Relaxed surfaces of FeCo (Fd-3m)

Miller indices refer to the conventional cell with roughly a = 5.7 Å. A slab's termination, or an adsorbate's site, needn't be the most stable one. Unless it was free, the lattice is the bulk crystal's, which may come from another functional.

A (110) slab (10 Co and 10 Fe atoms, net moment 45.2 μB), relaxed in RPBE:
20
Lattice="4.0562 0 0 0 5.7363 0 0 0 22.2524" pbc="T T F"
Fe 2.028 1.46 7.072
Fe 0 5.71 7.072
Co 0 2.884 7.155
Co 2.028 4.287 7.155
Co 2.028 0.009 9.075
Co 0 1.425 9.075
Fe 2.028 2.854 9.103
Fe 0 4.316 9.103
Fe 0 0 11.126
Fe 2.028 1.434 11.126
Co 0 2.861 11.126
Co 2.028 4.309 11.126
Fe 2.028 2.854 13.149
Fe 0 4.316 13.149
Co 2.028 0.009 13.177
Co 0 1.425 13.177
Co 0 2.884 15.097
Co 2.028 4.287 15.097
Fe 2.028 1.46 15.181
Fe 0 5.71 15.181

A (110) slab with H added as an adsorbate (20 Co, 20 Fe and 1 H atoms, net moment 90.5 μB), relaxed in RPBE with the first 24 atoms held:
41
Lattice="4.0562 5.7363 0 -4.0562 5.7363 0 0 0 22.2524" pbc="T T F"
Fe 0 5.71 5.822
Fe -2.028 7.197 5.822
Fe 2.028 7.197 5.822
Fe 0 11.446 5.822
Co 0 2.884 5.905
Co -2.028 4.287 5.905
Co 2.028 4.287 5.905
Co 0 8.62 5.905
Co 0 1.425 7.825
Co -2.028 5.745 7.825
Co 2.028 5.745 7.825
Co 0 7.162 7.825
Fe 0 4.316 7.853
Fe -2.028 8.591 7.853
Fe 2.028 8.591 7.853
Fe 0 10.052 7.853
Fe 0 0 9.876
Co 0 2.861 9.876
Co -2.028 4.309 9.876
Co 2.028 4.309 9.876
Fe 0 5.737 9.876
Fe -2.028 7.17 9.876
Fe 2.028 7.17 9.876
Co 0 8.597 9.876
Co 0.002 1.424 11.906
Fe 0.003 4.307 11.91
Co -2.026 5.743 11.93
Co 2.026 5.742 11.924
Co 0.005 7.16 11.934
Fe -2.028 8.586 11.9
Fe 2.026 8.589 11.898
Fe 0.002 10.058 11.903
Co -2.039 4.297 13.842
Co 2.027 4.278 13.842
Co 0.005 8.631 13.844
Co 0.002 2.88 13.88
Fe 0.006 5.702 13.928
Fe -2.007 7.194 13.938
Fe 2.035 7.196 13.945
Fe 4.042 5.719 13.951
H -0.456 1.463 14.891

A (110) slab with H added as an adsorbate (20 Co, 20 Fe and 1 H atoms, net moment 90.5 μB), relaxed in RPBE with the first 24 atoms held:
41
Lattice="4.0562 5.7363 0 -4.0562 5.7363 0 0 0 22.2524" pbc="T T F"
Fe 0 5.71 5.822
Fe -2.028 7.197 5.822
Fe 2.028 7.197 5.822
Fe 0 11.446 5.822
Co 0 2.884 5.905
Co -2.028 4.287 5.905
Co 2.028 4.287 5.905
Co 0 8.62 5.905
Co 0 1.425 7.825
Co -2.028 5.745 7.825
Co 2.028 5.745 7.825
Co 0 7.162 7.825
Fe 0 4.316 7.853
Fe -2.028 8.591 7.853
Fe 2.028 8.591 7.853
Fe 0 10.052 7.853
Fe 0 0 9.876
Co 0 2.861 9.876
Co -2.028 4.309 9.876
Co 2.028 4.309 9.876
Fe 0 5.737 9.876
Fe -2.028 7.17 9.876
Fe 2.028 7.17 9.876
Co 0 8.597 9.876
Co -0.005 1.425 11.924
Fe -0.004 4.315 11.903
Co 2.028 5.737 11.935
Co -2.027 5.752 11.932
Co -0.001 7.162 11.924
Fe -2.028 8.594 11.89
Fe 2.034 8.589 11.904
Fe -0.001 10.051 11.899
Co -2.024 4.292 13.845
Co 0.025 8.613 13.848
Co -0.009 2.878 13.885
Co 2.034 4.28 13.876
Fe -0.009 5.719 13.927
Fe -2.034 7.204 13.937
Fe 2.032 7.192 13.926
Fe -0.003 11.435 13.929
H 1.409 2.931 14.885

A (110) slab with N added as an adsorbate (20 Co, 20 Fe and 1 N atoms, net moment 89.4 μB), relaxed in RPBE with the first 24 atoms held:
41
Lattice="4.0562 5.7363 0 -4.0562 5.7363 0 0 0 22.2524" pbc="T T F"
Fe 0 5.71 5.822
Fe -2.028 7.197 5.822
Fe 2.028 7.197 5.822
Fe 0 11.446 5.822
Co 0 2.884 5.905
Co -2.028 4.287 5.905
Co 2.028 4.287 5.905
Co 0 8.62 5.905
Co 0 1.425 7.825
Co -2.028 5.745 7.825
Co 2.028 5.745 7.825
Co 0 7.162 7.825
Fe 0 4.316 7.853
Fe -2.028 8.591 7.853
Fe 2.028 8.591 7.853
Fe 0 10.052 7.853
Fe 0 0 9.876
Co 0 2.861 9.876
Co -2.028 4.309 9.876
Co 2.028 4.309 9.876
Fe 0 5.737 9.876
Fe -2.028 7.17 9.876
Fe 2.028 7.17 9.876
Co 0 8.597 9.876
Co -0.018 1.424 11.942
Fe -2.032 2.892 11.88
Fe 0.011 4.325 11.911
Co -2.032 5.744 11.927
Co 2.024 5.744 11.89
Co 0.01 7.16 11.942
Fe -2.032 8.567 11.888
Fe -0.019 10.061 11.911
Co -0.02 2.887 13.835
Co 0.007 8.624 13.835
Co 2.021 4.045 13.947
Co -2.035 4.344 13.857
Fe -2.035 7.128 13.934
Fe 0.105 5.72 13.979
Fe 3.938 5.72 13.979
Fe 2.021 7.398 13.963
N 2.023 5.715 14.607

A (110) slab with N added as an adsorbate (20 Co, 20 Fe and 1 N atoms, net moment 89.4 μB), relaxed in RPBE with the first 24 atoms held:
41
Lattice="4.0562 5.7363 0 -4.0562 5.7363 0 0 0 22.2524" pbc="T T F"
Fe 0 5.71 5.822
Fe -2.028 7.197 5.822
Fe 2.028 7.197 5.822
Fe 0 11.446 5.822
Co 0 2.884 5.905
Co -2.028 4.287 5.905
Co 2.028 4.287 5.905
Co 0 8.62 5.905
Co 0 1.425 7.825
Co -2.028 5.745 7.825
Co 2.028 5.745 7.825
Co 0 7.162 7.825
Fe 0 4.316 7.853
Fe -2.028 8.591 7.853
Fe 2.028 8.591 7.853
Fe 0 10.052 7.853
Fe 0 0 9.876
Co 0 2.861 9.876
Co -2.028 4.309 9.876
Co 2.028 4.309 9.876
Fe 0 5.737 9.876
Fe -2.028 7.17 9.876
Fe 2.028 7.17 9.876
Co 0 8.597 9.876
Co 0.006 1.442 11.901
Fe 0.005 4.319 11.9
Co -2.038 5.746 11.932
Co 2.044 5.742 11.933
Co 0.004 7.151 11.904
Fe -2.015 8.593 11.919
Fe 2.019 8.593 11.91
Fe 0.005 10.052 11.89
Co 0.004 2.872 13.833
Co -1.971 4.302 13.866
Co 1.991 4.287 13.938
Fe -4.048 5.728 13.945
Fe 0.009 5.72 13.914
Fe -2.042 7.17 13.918
Fe 2.036 7.202 13.908
Co 0.012 8.575 13.934
N -0.498 10.013 14.875

A (110) slab (20 Co and 20 Fe atoms, net moment 90.5 μB), relaxed in RPBE with the first 24 atoms held:
40
Lattice="4.0562 5.7363 0 -4.0562 5.7363 0 0 0 22.2524" pbc="T T F"
Fe 0 5.71 5.822
Fe -2.028 7.197 5.822
Fe 2.028 7.197 5.822
Fe 0 11.446 5.822
Co 0 2.884 5.905
Co -2.028 4.287 5.905
Co 2.028 4.287 5.905
Co 0 8.62 5.905
Co 0 1.425 7.825
Co -2.028 5.745 7.825
Co 2.028 5.745 7.825
Co 0 7.162 7.825
Fe 0 4.316 7.853
Fe -2.028 8.591 7.853
Fe 2.028 8.591 7.853
Fe 0 10.052 7.853
Fe 0 0 9.876
Co 0 2.861 9.876
Co -2.028 4.309 9.876
Co 2.028 4.309 9.876
Fe 0 5.737 9.876
Fe -2.028 7.17 9.876
Fe 2.028 7.17 9.876
Co 0 8.597 9.876
Co -0.001 1.425 11.929
Fe -0.002 4.317 11.899
Co -2.03 5.747 11.934
Co 2.027 5.748 11.926
Co -0.002 7.161 11.929
Fe -2.029 8.593 11.897
Fe 2.027 8.589 11.901
Fe -0.001 10.054 11.899
Co -0.003 2.886 13.845
Co -2.03 4.283 13.848
Co 2.026 4.294 13.843
Co -0.001 8.623 13.845
Fe -0.009 5.711 13.933
Fe -2.03 7.207 13.935
Fe 2.026 7.19 13.935
Fe 0.005 11.447 13.933
